Relaxed structures from a DFT study of a 5-layer stack of BN in Ab Ba Ac Ca Ac stacking; sites lettered from the bottom, anions in capitals

They can include metastable forms, forms that only their symmetry keeps from distorting, and reference structures, such as a clean host or a free molecule. Many lattices were held, and may come from another functional.

A free-standing sheet (5 B and 5 N atoms), relaxed in r2SCAN+rVV10:
10
Lattice="2.1632 -1.2489 0 2.1632 1.2489 0 0 0 27" pbc="T T F"
N 0 0 6.948
B 1.442 0 6.95
B 0 0 10.234
N 1.442 0 10.234
N 0 0 13.496
B 2.884 0 13.496
B 0 0 16.768
N 2.884 0 16.768
N 0 0 20.054
B 2.884 0 20.052

A free-standing sheet (5 B and 5 N atoms), relaxed in rev-vdW-DF2:
10
Lattice="2.1726 -1.2544 0 2.1726 1.2544 0 0 0 27" pbc="T T F"
N 0 0 6.949
B 1.448 0 6.951
B 0 0 10.234
N 1.448 0 10.234
N 0 0 13.493
B 2.897 0 13.494
B 0 0 16.769
N 2.897 0 16.769
N 0 0 20.054
B 2.897 0 20.052

A free-standing sheet (5 B and 5 N atoms), relaxed in optB86b-vdW:
10
Lattice="2.1739 -1.2551 0 2.1739 1.2551 0 0 0 27" pbc="T T F"
N 0 0 6.975
B 1.449 0 6.976
B 0 0 10.246
N 1.449 0 10.246
N 0 0 13.493
B 2.899 0 13.494
B 0 0 16.757
N 2.899 0 16.757
N 0 0 20.028
B 2.899 0 20.027

A free-standing sheet (5 B and 5 N atoms), relaxed in LDA:
10
Lattice="2.156 -1.2447 0 2.156 1.2447 0 0 0 27" pbc="T T F"
N 0 0 7.014
B 1.437 0 7.016
B 0 0 10.262
N 1.437 0 10.262
N 0 0 13.49
B 2.875 0 13.491
B 0 0 16.744
N 2.875 0 16.744
N 0 0 19.991
B 2.875 0 19.988
